Relaxed structures: amorphous SiO2/HfO2 with an oxide layer of 50% Bi and 50% Ti

Each slab has the added oxide between SiO2 below and HfO2 above. Learned potentials melted, quenched and relaxed it. DFT then relaxed only its middle, for up to 12 steps.

A slab (Bi4Hf24O110Si24Ti4), relaxed in r2SCAN:
166
Lattice="10.5 0 0 0 10.5 0 0 0 30" pbc="T T F"
O 3.967 4.629 5.471
O 3.258 1.998 5.707
O 1.226 3.705 5.763
O 4.621 7.228 5.804
Si 2.859 3.557 6.066
O 6.643 5.344 6.134
Si 5.016 5.669 6.218
O 9.648 1.973 6.535
O 9.304 4.615 6.515
O 6.356 9.007 6.469
O 3.869 9.921 6.523
O 8.404 7.239 6.572
Si 10.417 3.417 6.745
Si 4.815 8.59 6.738
O 8.76 9.915 6.696
Si 8.084 5.656 6.899
Si 3.644 0.997 6.953
Si 7.81 8.662 7.101
Si 8.967 0.831 7.484
O 5.014 1.647 7.542
O 2.965 3.715 7.678
O 4.716 5.544 7.796
O 7.546 1.38 8.042
O 2.458 1.23 8.096
O 0.539 3.223 8.264
O 4.599 8.04 8.268
O 8.011 5.58 8.528
O 2.336 6.853 8.452
Si 2.073 2.758 8.63
Si 6.07 1.26 8.689
Si 3.93 6.607 8.694
O 7.625 8.585 8.734
O 9.85 0.458 8.778
O 5.637 10.237 9.058
O 10.43 6.488 9.252
O 0.984 8.976 9.343
Si 1.251 7.397 9.531
Si 9.026 5.8 9.772
Si 6.734 9.361 9.877
Si 0.233 10.245 9.911
O 5.826 2.192 9.978
O 2.468 3.285 10.089
O 4.187 6.241 10.238
O 7.594 0.047 10.613
O 1.193 0.867 10.606
O 9.169 4.401 10.691
O 8.037 6.42 10.959
O 1.87 7.206 11.025
O 6.034 8.48 11.028
O 9.853 9.609 11.135
Si 5.755 2.663 11.508
O 6.578 4.056 11.541
Si 3.255 6.531 11.535
Si 2.755 3.528 11.645
Si 7.938 4.921 11.693
Si 8.752 0.121 11.753
O 9.574 1.536 11.965
O 4.21 2.897 11.988
Si 0.723 1.399 12.091
O 2.843 5.075 12.14
O 1.522 2.793 12.427
O 4.094 7.503 12.534
O 6.32 1.609 12.596
Si 5.566 8.25 12.57
O 8.071 10.2 13.142
O 1.072 0.315 13.208
O 8.081 5.06 13.3
O 6.557 7.23 13.322
O 5.543 9.675 13.384
Si 6.655 0.372 13.626
O 9.204 7.243 13.949
Si 7.788 6.493 14.068
Ti 1.012 0.109 15.04
O 6.887 1.001 15.086
Bi 4.423 3.42 15.139
O 0.998 8.77 15.103
O 2.576 4.437 15.206
O 2.56 1.128 15.318
O 10.055 1.239 15.254
Bi 0.427 3.936 15.501
Ti 10.146 7.607 15.475
O 7.362 6.239 15.616
Ti 8.455 1.531 16.141
O 0.462 5.992 16.086
O 4.868 5.22 16.217
O 8.934 8.433 16.39
Bi 2.939 6.253 16.607
O 8.589 3.253 16.767
O 4.379 2.579 17.022
Ti 6.17 6.371 17.016
O 4.903 7.683 16.993
O 1.356 3.025 17.162
Hf 2.6 1.362 17.268
O 1.185 10.362 17.277
O 8.646 0.599 17.565
O 6.488 4.977 18.363
Bi 8.353 9.103 18.421
O 2.977 5.062 18.461
O 3.396 10.354 18.578
O 10.116 4.993 18.74
O 6.6 7.469 18.682
O 10.424 7.841 18.743
O 6.365 10.173 18.668
O 3.014 7.741 18.763
O 6.596 2.495 18.887
Hf 8.402 3.654 18.881
Hf 1.484 9.054 18.877
O 2.992 2.462 19.048
O 10.095 2.473 18.954
Hf 4.87 3.6 18.951
Hf 4.904 8.881 18.987
Hf 1.224 3.767 19.171
O 1.27 0.024 20.212
Hf 6.634 0.995 20.285
O 4.81 5.148 20.332
O 8.271 5.123 20.333
Hf 6.652 6.279 20.329
Hf 3.064 6.364 20.321
Hf 10.079 6.461 20.25
Hf 3.21 1.007 20.443
Hf 10.031 1.185 20.438
O 8.448 10.481 20.35
O 1.381 5.261 20.559
O 4.855 10.356 20.643
O 4.839 2.428 20.724
O 4.857 7.703 20.698
O 8.328 2.486 20.777
O 8.357 7.596 20.775
O 1.429 7.792 20.794
O 1.299 2.514 20.86
O 3.105 1.327 22.447
O 6.601 1.329 22.445
O 10.1 1.326 22.442
O 3.104 6.577 22.445
O 6.597 6.577 22.447
O 10.102 6.576 22.443
O 3.105 3.854 22.638
O 6.599 3.855 22.64
O 10.104 3.852 22.638
O 3.105 9.103 22.639
O 6.6 9.105 22.637
O 10.102 9.104 22.638
Hf 1.355 2.738 22.925
Hf 4.852 2.736 22.93
Hf 8.351 2.738 22.927
Hf 1.353 7.989 22.924
Hf 4.853 7.987 22.928
Hf 8.351 7.989 22.927
Hf 3.105 0.073 24.03
Hf 6.603 0.074 24.029
Hf 10.103 0.076 24.027
Hf 3.104 5.323 24.029
Hf 6.601 5.323 24.031
Hf 10.104 5.324 24.026
O 1.349 1.369 24.399
O 4.856 1.367 24.405
O 8.355 1.368 24.402
O 1.35 6.617 24.396
O 4.852 6.616 24.403
O 8.354 6.615 24.397
O 1.356 4.176 24.453
O 4.851 4.173 24.46
O 8.352 4.174 24.453
O 1.355 9.428 24.451
O 4.853 9.425 24.456
O 8.352 9.426 24.453

A slab (Bi4Hf24O110Si24Ti4), relaxed in r2SCAN:
166
Lattice="10.5 0 0 0 10.5 0 0 0 30" pbc="T T F"
O 2.502 4.258 5.425
O 5.231 5.897 5.647
O 10.445 3.09 5.843
Si 3.899 4.96 6.074
O 7.493 2.953 6.268
O 7.966 6.501 6.303
Si 1.437 3.488 6.438
O 4.702 3.563 6.402
Si 9.06 3.06 6.783
Si 6.396 6.218 6.791
O 0.376 6.528 6.816
O 3.147 6.063 7.047
O 2.119 2.193 7.102
Si 6.14 3.351 7.151
Si 9.309 6.097 7.186
O 9.16 4.525 7.428
O 5.918 7.503 7.646
O 6.425 4.864 7.728
Si 1.668 5.991 7.737
O 9.197 1.808 7.817
O 1.319 4.409 7.798
O 5.834 2.175 8.22
O 5.696 10.062 8.385
O 3.481 0.656 8.466
O 9.209 6.753 8.635
Si 2.323 1.757 8.654
Si 6.169 8.598 8.806
Si 5.029 0.92 8.885
O 7.749 8.847 8.997
O 0.892 1.212 9.176
O 1.892 6.64 9.217
Si 9.854 1.72 9.299
O 2.973 2.822 9.712
Si 8.721 7.781 9.723
O 9.926 3.172 10.009
O 9.072 0.655 10.224
O 5.552 8.098 10.221
O 9.935 8.624 10.364
O 4.975 1.233 10.481
Si 1.692 6.299 10.824
O 7.857 6.957 10.816
Si 3.86 2.306 10.991
O 0.31 5.45 11.009
Si 9.71 10.009 11.184
O 2.97 5.431 11.303
Si 10.094 4.03 11.368
Si 6.364 7.269 11.367
O 0.644 0.053 11.655
O 4.641 3.498 11.715
O 5.565 5.924 11.651
O 1.682 7.58 11.84
O 2.834 1.655 12.033
O 8.614 4.051 12.042
Si 4.318 5.031 12.083
O 8.709 9.711 12.397
O 0.583 3.319 12.473
Si 1.835 0.542 12.601
O 6.56 8.12 12.712
O 2.799 9.791 12.88
Si 2.24 8.297 13.194
Si 7.818 8.857 13.449
Si 8.303 3.724 13.624
O 4.159 5.079 13.7
O 3.588 7.577 13.745
O 1.117 1.167 13.927
Si 0.335 2.613 13.922
O 9.219 2.404 14.049
O 6.781 3.486 14.003
O 8.76 7.802 14.22
O 9.037 4.983 14.352
O 1.134 8.526 14.353
O 7.129 9.91 14.447
Si 3.695 6.28 14.722
O 0.946 3.343 15.2
Bi 5.154 3.023 15.263
O 2.241 5.99 15.272
Ti 8.936 6.416 15.413
Bi 5.285 9.776 15.487
O 4.722 6.469 15.931
O 5.846 1.238 16.03
O 7.339 6.436 16.106
Ti 0.91 8.478 16.192
O 0.068 6.824 16.332
Hf 1.139 4.92 16.538
Bi 8.349 0.517 16.593
O 6.03 4.017 16.914
O 2.456 8.991 16.933
O 10.019 9.498 16.898
Bi 1.419 1.553 16.992
O 6.479 9.25 17.049
O 2.626 3.547 17.125
O 9.711 4.577 17.05
Ti 5.983 5.787 17.158
O 9.875 1.883 17.267
O 1.277 5.2 18.607
O 7.157 5.653 18.602
O 8.07 0.114 18.694
O 1.173 0.005 18.806
Hf 9.775 3.743 18.816
O 4.55 5.162 18.759
O 4.593 7.87 18.834
O 4.475 10.43 18.811
O 1.11 2.634 18.922
O 7.936 2.887 18.947
O 0.968 7.935 18.876
O 8.084 8.094 19.006
O 4.542 2.559 19.128
Hf 2.842 9.155 19.073
Hf 6.229 9.214 19.084
Hf 2.881 3.887 19.207
Hf 9.815 9.171 19.165
Hf 6.166 3.859 19.341
O 9.63 5.353 20.087
Hf 0.994 6.49 20.295
Hf 7.942 6.566 20.346
Ti 4.514 1.117 20.386
Hf 8.045 1.35 20.399
Hf 4.523 6.519 20.395
O 6.238 0.168 20.532
Hf 1.072 1.24 20.463
O 2.884 0.111 20.645
O 9.779 0.063 20.601
O 2.773 5.369 20.62
O 2.766 7.881 20.749
O 9.8 2.581 20.778
O 6.212 5.282 20.803
O 9.814 7.806 20.834
O 6.247 7.873 20.801
O 2.708 2.616 20.859
O 6.347 2.582 20.907
O 1.025 1.437 22.495
O 4.522 1.437 22.496
O 8.024 1.44 22.495
O 1.026 6.688 22.497
O 4.524 6.688 22.498
O 8.027 6.689 22.498
O 1.031 3.965 22.692
O 4.529 3.964 22.692
O 8.03 3.966 22.689
O 1.029 9.213 22.691
O 4.528 9.213 22.692
O 8.029 9.215 22.689
Hf 2.779 2.849 22.982
Hf 6.279 2.851 22.979
Hf 9.779 2.851 22.979
Hf 2.778 8.1 22.983
Hf 6.278 8.101 22.981
Hf 9.778 8.101 22.982
Hf 1.029 0.186 24.079
Hf 4.529 0.187 24.08
Hf 8.03 0.187 24.078
Hf 1.031 5.436 24.082
Hf 4.531 5.434 24.082
Hf 8.031 5.436 24.081
O 2.775 1.479 24.454
O 6.276 1.481 24.451
O 9.776 1.481 24.451
O 2.782 4.288 24.507
O 6.282 4.289 24.505
O 9.78 4.289 24.505
O 2.776 6.729 24.457
O 6.277 6.73 24.453
O 9.779 6.73 24.455
O 2.78 9.538 24.506
O 6.281 9.539 24.505
O 9.779 9.539 24.505

A slab (Bi4Hf24O110Si24Ti4), relaxed in r2SCAN:
166
Lattice="10.5 0 0 0 10.5 0 0 0 29" pbc="T T F"
O 4.016 4.548 5.196
O 1.372 5.433 5.315
O 9.2 5.596 5.268
O 5.059 8.904 5.276
O 6.581 5.103 5.402
O 3.246 7.139 5.375
O 7.426 7.683 5.441
O 7.062 10.428 5.514
O 5.934 2.507 5.559
O 8.515 2.015 5.663
O 2.529 9.743 5.654
O 0.161 3.307 5.835
Si 2.9 5.617 5.783
Si 7.759 6.128 5.85
Si 5.436 4.038 5.867
Si 3.629 8.592 5.947
Si 6.535 8.962 5.943
O 0.315 0.647 5.965
Si 0.003 4.905 5.989
Si 7.073 1.446 6.093
Si 9.963 1.967 6.365
Si 1.467 10.311 6.739
O 2.956 5.472 7.408
O 5.168 4.098 7.482
O 7.894 6.068 7.461
O 0.84 8.974 7.457
O 10.377 5.223 7.588
O 3.792 8.636 7.583
O 6.391 8.9 7.582
O 7.075 1.338 7.712
O 2.117 0.875 7.812
O 5.305 6.587 7.942
O 9.82 1.981 7.985
Si 4.356 5.309 8.207
O 4.625 1.343 8.291
Si 5.158 8.145 8.324
Si 9.157 5.873 8.441
Si 3.13 1.446 8.938
O 9.653 7.352 8.945
Si 0.004 8.761 8.87
Si 6.08 1.556 8.954
O 9.537 10.081 9.023
O 2.679 2.989 9.197
Si 9.691 1.167 9.365
O 6.356 3.065 9.532
O 8.634 4.766 9.534
O 4.075 5.104 9.781
O 5.312 8.474 9.872
O 6.236 0.472 10.14
O 8.542 2.029 10.121
Si 7.8 3.476 10.133
O 1.058 8.74 10.094
Si 3.086 3.986 10.425
O 3.225 0.778 10.452
O 0.386 1.287 10.455
Si 6.234 9.485 10.77
O 7.713 8.972 11.056
O 1.821 4.635 11.158
O 3.909 3.075 11.508
O 2.984 7.576 11.54
Si 1.466 8.139 11.544
O 7.589 3.887 11.679
O 0.399 6.905 11.84
Si 3.295 1.61 11.872
Si 0.304 1.651 12.043
O 10.15 3.181 12.213
O 5.422 9.415 12.176
Bi 8.279 7.396 12.39
O 1.832 1.821 12.504
Ti 0.663 5.197 12.497
Si 8.719 3.788 12.82
O 1.312 9.153 12.774
O 10.018 0.656 12.995
O 4.127 0.944 13.086
O 9.344 5.252 13.149
Bi 3.975 7.06 13.306
Si 4.936 10.109 13.534
O 6.293 7.113 13.597
O 1.53 5.291 14.027
O 9.088 8.453 13.954
O 8.158 3.128 14.121
O 3.941 9.006 14.244
Hf 0.105 9.721 14.271
O 6.102 0.038 14.541
O 2.753 3.209 15.084
O 1.297 0.432 15.599
Hf 6.358 6.987 15.581
O 9.313 0.112 15.689
O 0.008 2.947 15.656
Ti 1.412 4.206 15.669
O 1.324 8.007 15.675
Hf 8.59 3.917 15.907
Bi 3.162 1.364 16.006
O 7.204 5.336 16.028
O 4.41 6.982 15.954
Hf 7.349 0.048 16.073
O 10.039 5.422 16.177
O 7.45 2.111 16.318
Ti 2.97 8.102 16.481
O 6.992 8.588 16.488
Hf 10.403 1.31 16.984
O 2.062 5.079 17.192
Hf 0.321 6.899 17.229
O 3.311 9.649 17.29
O 1.841 2.301 17.451
O 9.595 8.301 17.714
O 6.155 0.34 17.85
O 9.064 3.229 17.848
O 5.765 3.467 18.07
O 2.227 7.494 18.088
O 8.718 0.592 18.157
Hf 7.16 2.095 18.294
O 0.694 0.306 18.626
Bi 5.839 8.838 18.73
O 7.732 5.72 19.036
O 0.347 5.852 19.047
O 4.381 6.005 19.137
Hf 2.508 5.392 19.153
Ti 2.158 2.209 19.295
Hf 2.341 9.517 19.261
Hf 9.46 9.53 19.251
O 3.231 0.832 19.422
Hf 9.347 4.552 19.399
Hf 5.997 4.87 19.376
O 3.383 3.552 19.56
O 7.637 8.793 19.838
O 0.552 3.217 19.857
O 7.567 3.28 19.937
O 0.625 8.613 19.948
O 4.001 8.659 19.924
O 2.282 4.633 21.495
O 5.784 4.634 21.494
O 9.282 4.633 21.493
O 2.281 9.885 21.506
O 5.784 9.884 21.504
O 9.28 9.884 21.509
O 2.282 2.104 21.694
O 5.779 2.105 21.695
O 9.28 2.105 21.695
O 2.282 7.358 21.699
O 5.781 7.357 21.698
O 9.282 7.357 21.699
Hf 0.532 3.219 21.976
Hf 4.031 3.218 21.978
Hf 7.53 3.22 21.976
Hf 0.532 8.472 21.991
Hf 4.032 8.47 21.989
Hf 7.531 8.471 21.99
Hf 2.281 0.635 23.089
Hf 5.781 0.633 23.088
Hf 9.28 0.637 23.09
Hf 2.281 5.88 23.081
Hf 5.781 5.88 23.081
Hf 9.281 5.879 23.081
O 0.531 1.78 23.506
O 4.029 1.778 23.509
O 7.529 1.78 23.507
O 0.531 4.584 23.451
O 4.032 4.584 23.451
O 7.534 4.585 23.451
O 0.531 7.025 23.51
O 4.03 7.024 23.511
O 7.529 7.025 23.509
O 0.532 9.839 23.466
O 4.035 9.836 23.463
O 7.529 9.838 23.465

A slab (Bi4Hf24O110Si24Ti4), relaxed in r2SCAN:
166
Lattice="10.5 0 0 0 10.5 0 0 0 30" pbc="T T F"
O 6.726 3.791 5.483
O 4.233 2.712 5.553
O 1.91 1.123 5.942
O 9.252 4.657 5.979
O 4.84 5.424 6.147
Si 5.255 3.833 6.168
O 0.233 6.815 6.296
O 0.331 9.541 6.318
Si 3.357 1.663 6.469
Si 7.985 3.82 6.511
O 4.16 0.255 6.697
O 8.288 2.269 6.829
O 8.543 8.26 6.771
Si 10.364 5.351 6.934
Si 10.164 8.204 6.931
Si 1.011 0.326 7.044
O 1.026 4.237 7.077
O 6.202 9.382 7.171
O 4.175 7.852 7.303
Si 4.406 6.244 7.512
Si 4.647 9.438 7.55
O 10.489 1.35 7.749
O 2.946 2.609 7.75
O 5.408 3.419 7.765
Si 7.622 9.087 7.824
O 7.623 4.59 7.901
O 3.037 5.492 7.903
Si 8.918 1.454 8.068
Si 2.288 4.052 8.078
O 8.337 10.475 8.161
O 1.908 10.267 8.268
O 9.9 5.67 8.466
O 10.433 8.205 8.545
O 5.475 5.844 8.721
Si 6.268 4.406 8.754
O 4.267 9.809 9.091
O 7.386 8.302 9.21
O 8.599 2.178 9.465
Si 10.288 6.881 9.472
Si 2.762 10.177 9.626
O 2.06 4.086 9.698
O 6.511 3.679 10.165
O 1.175 6.505 10.208
O 9.045 6.896 10.543
O 2.464 0.982 10.578
O 2.423 8.917 10.565
Si 7.755 2.746 10.698
Si 2.207 5.362 10.707
Si 7.696 7.833 10.715
O 3.743 5.938 10.854
O 6.242 7.205 11.223
O 7.285 1.483 11.602
O 8.644 3.744 11.614
O 8.202 8.969 11.739
Si 4.808 6.709 11.836
O 0.173 0.412 11.989
Si 1.725 0.908 12.052
O 1.78 4.869 12.19
Si 2.479 8.723 12.177
O 3.853 7.875 12.536
O 1.078 8.062 12.609
O 1.798 2.316 12.872
O 2.571 10.233 12.858
O 5.236 5.693 13.036
Bi 9.843 9.265 13.021
Si 7.052 1.403 13.222
Si 8.681 3.887 13.226
Si 1.322 3.817 13.325
O 5.45 1.666 13.431
O 10.236 3.96 13.634
O 7.79 5.149 13.748
O 7.985 2.581 13.866
O 7.553 0.081 14.057
Si 6.261 5.364 14.28
O 2.076 4.259 14.713
O 5.581 4.131 15.074
Bi 3.101 6.188 15.111
Bi 4.6 2.301 15.175
O 6.203 6.641 15.292
O 1.387 7.278 15.334
Ti 7.428 0.149 15.97
O 1.002 2.243 16.149
O 6.056 1.247 16.247
Bi 0.603 0.156 16.56
O 8.87 1.022 16.635
O 9.861 8.5 16.739
O 10.369 5.238 16.761
O 7.262 9.01 16.779
Ti 1.092 3.837 16.909
Ti 0.483 7.076 16.896
O 2.599 5.307 16.963
Ti 6.224 7.316 16.982
O 4.562 8.196 17.067
O 7.95 6.671 17.678
O 5.419 5.941 18.076
O 1.722 7.852 18.056
O 2.287 0.106 18.224
O 2.276 3.264 18.392
O 10.25 3.328 18.387
O 10.243 0.058 18.458
O 4.798 3.24 18.544
O 7.678 3.403 18.458
Hf 8.739 8.508 18.499
O 4.815 0.048 18.6
Hf 3.53 8.847 18.646
Hf 3.617 5.007 18.7
Hf 8.793 5.112 18.739
Hf 8.733 1.666 18.829
O 10.105 6.829 18.823
O 7.856 10.357 18.949
Hf 3.553 1.649 19.012
O 6.858 8.218 19.351
O 3.603 6.938 19.454
Hf 6.234 3.473 20.019
O 1.894 5.211 19.956
Hf 0.867 3.437 20.102
O 7.215 5.333 20.065
Hf 5.658 6.821 20.102
Hf 1.179 7.148 20.073
Hf 6.17 10.362 20.063
Hf 0.894 10.452 20.109
O 7.227 1.729 20.276
O 2.04 1.667 20.369
O 9.989 8.75 20.397
O 2.15 8.919 20.361
O 9.961 1.683 20.5
O 9.858 4.867 20.516
O 4.778 8.777 20.548
O 4.756 1.609 20.594
O 4.703 4.936 20.562
O 0.633 3.401 22.188
O 5.883 3.403 22.188
O 0.631 6.891 22.19
O 5.882 6.893 22.19
O 0.629 10.392 22.186
O 5.879 10.396 22.184
O 3.356 3.393 22.388
O 8.604 3.395 22.382
O 3.353 6.891 22.389
O 8.603 6.894 22.386
O 3.351 10.389 22.382
O 8.602 10.395 22.376
Hf 4.465 1.641 22.67
Hf 9.717 1.645 22.668
Hf 4.47 5.143 22.676
Hf 9.72 5.144 22.672
Hf 4.465 8.641 22.672
Hf 9.716 8.643 22.669
Hf 1.881 3.39 23.775
Hf 7.131 3.393 23.772
Hf 1.879 6.888 23.777
Hf 7.131 6.893 23.775
Hf 1.878 10.387 23.773
Hf 7.13 10.393 23.768
O 0.583 1.645 24.142
O 5.834 1.647 24.141
O 0.583 8.64 24.145
O 5.835 8.648 24.143
O 3.023 1.635 24.195
O 8.275 1.641 24.193
O 0.586 5.143 24.15
O 3.029 5.139 24.202
O 5.837 5.146 24.151
O 8.279 5.142 24.195
O 3.024 8.641 24.2
O 8.275 8.647 24.194

A slab (Bi4Hf24O110Si24Ti4), relaxed in r2SCAN:
166
Lattice="10.5 0 0 0 10.5 0 0 0 30" pbc="T T F"
O 2.177 1.953 5.264
O 4.917 3.121 5.527
O 10.025 1.533 5.683
O 7.594 2.522 5.779
O 1.139 9.95 5.784
O 7.888 10.375 5.912
Si 1.027 1.058 6.043
Si 3.613 2.255 6.037
O 4.228 0.771 6.211
Si 8.544 1.323 6.327
O 7.317 7.693 6.309
Si 6.32 3.353 6.364
O 6.665 4.953 6.371
O 0.892 7.412 6.523
O 9.104 5.886 6.644
O 3.289 8.769 6.662
Si 1.653 8.799 6.832
O 0.946 4.78 6.865
Si 7.343 9.203 6.912
Si 7.544 6.204 6.951
Si 0.102 6.146 7.173
Si 4.272 9.977 7.181
O 3.107 3.1 7.338
O 5.803 9.532 7.303
O 1.308 1.248 7.648
O 6.145 2.661 7.842
Si 2.081 4.221 7.873
O 8.712 1.345 7.972
O 3.034 5.487 8.228
O 8.376 9.32 8.192
O 1.35 9.315 8.373
O 7.179 6.339 8.53
O 3.615 0.023 8.566
Si 2.012 0.276 8.76
O 10.498 6.438 8.753
Si 8.544 0.18 9.096
O 1.401 3.756 9.279
Si 5.796 3.058 9.382
O 5.157 4.52 9.396
Si 3.965 5.62 9.539
O 4.378 7.133 9.728
O 7.135 0.353 9.886
O 4.952 1.841 10.071
Si 7.631 6.351 10.084
O 9.706 0.124 10.196
O 1.907 0.858 10.242
O 8.656 5.048 10.169
Si 9.962 6.035 10.202
O 7.065 3.126 10.4
O 8.985 7.336 10.585
Si 5.789 0.611 10.751
Si 1.694 4.286 10.793
O 3.117 5.048 10.841
O 4.96 9.811 11.038
O 0.578 5.424 11.173
O 6.577 6.662 11.23
Bi 4.738 7.828 11.749
Si 9.567 0.514 11.775
Si 1.819 1.397 11.757
O 1.618 3.009 11.769
O 8.93 2.005 11.904
Si 7.456 2.646 11.876
O 6.452 1.297 12.208
O 0.543 0.62 12.404
O 8.603 9.971 12.547
O 3.081 1.033 12.698
O 7.331 3.769 13.018
Bi 8.266 7.647 13.069
O 6.244 8.76 13.256
O 10.218 6.936 13.799
O 3.503 8.912 13.845
Hf 7.022 10.405 13.941
O 3.921 6.161 14.058
Ti 3.437 0.166 14.251
Ti 8.004 4.184 14.711
O 5.185 0.685 14.866
O 8.22 8.831 14.86
O 9.403 3.199 15.063
Ti 3.241 7.579 15.127
O 4.222 3.621 15.292
Si 4.515 5.209 15.264
O 2.039 0.22 15.379
O 8.204 0.743 15.394
O 6.073 5.545 15.533
O 1.548 7.882 15.495
O 8.488 5.789 15.58
Ti 10.187 6.847 15.557
O 7.102 3.258 16.058
O 0.52 5.508 16.372
O 3.642 6.033 16.429
Bi 5.207 2.258 16.596
O 3.761 8.787 16.579
O 10.048 8.412 16.741
Hf 8.36 9.63 16.74
Hf 8.978 2.198 16.782
O 6.505 8.801 16.798
Hf 1.277 9.528 16.782
Hf 7.169 5.287 17.342
O 10.151 0.362 17.36
O 0.442 2.759 17.546
Si 5.092 8.701 17.503
O 7.389 0.981 17.693
O 2.984 1.388 17.747
O 8.567 3.917 17.898
O 5.428 4.576 18.086
Si 1.865 2.466 18.249
Bi 0.001 4.999 18.338
Hf 3.647 5.565 18.428
O 8.419 6.586 18.357
O 5.037 7.311 18.398
O 2.513 3.929 18.481
O 1.913 6.81 18.552
O 5.036 9.893 18.622
O 1.639 9.672 18.814
O 8.563 9.471 18.924
Hf 10.245 0.122 19.584
Hf 3.418 0.322 19.602
Hf 6.93 0.381 19.587
O 1.566 1.725 19.722
O 5.135 1.53 19.87
O 8.709 1.478 19.889
Hf 8.558 7.581 20.115
Hf 1.617 7.769 20.222
O 3.606 6.124 20.424
Hf 5.218 7.789 20.408
O 6.855 6.339 20.514
O 10.362 6.282 20.464
O 10.37 8.819 20.494
O 3.427 8.877 20.479
O 6.803 8.967 20.501
O 6.922 3.515 21.327
O 10.404 3.506 21.313
O 3.404 3.474 21.372
O -0.001 0.906 21.564
O 3.273 0.932 21.551
O 6.922 1.015 21.611
Hf 1.64 2.526 21.813
Hf 5.187 2.528 21.764
Hf 8.651 2.503 21.775
O 8.656 6.948 22.186
O 1.642 6.952 22.187
O 5.144 6.951 22.182
Hf 3.414 5.418 22.384
Hf 6.918 5.415 22.384
Hf 10.414 5.415 22.386
O 1.663 4.429 22.883
O 5.164 4.432 22.881
O 8.662 4.425 22.891
O 1.647 9.522 22.864
O 5.152 9.524 22.852
O 8.647 9.518 22.867
Hf 3.394 0.123 23.401
Hf 6.895 0.123 23.413
Hf 10.393 0.121 23.411
O 1.652 1.459 23.566
O 5.151 1.459 23.568
O 8.653 1.455 23.584
Hf 1.649 7.854 23.993
Hf 5.15 7.859 23.987
Hf 8.653 7.851 23.994
O 3.403 6.604 24.125
O 6.903 6.606 24.122
O 10.404 6.6 24.131
O 3.405 9.046 24.704
O 6.893 9.044 24.713
O 10.399 9.041 24.712
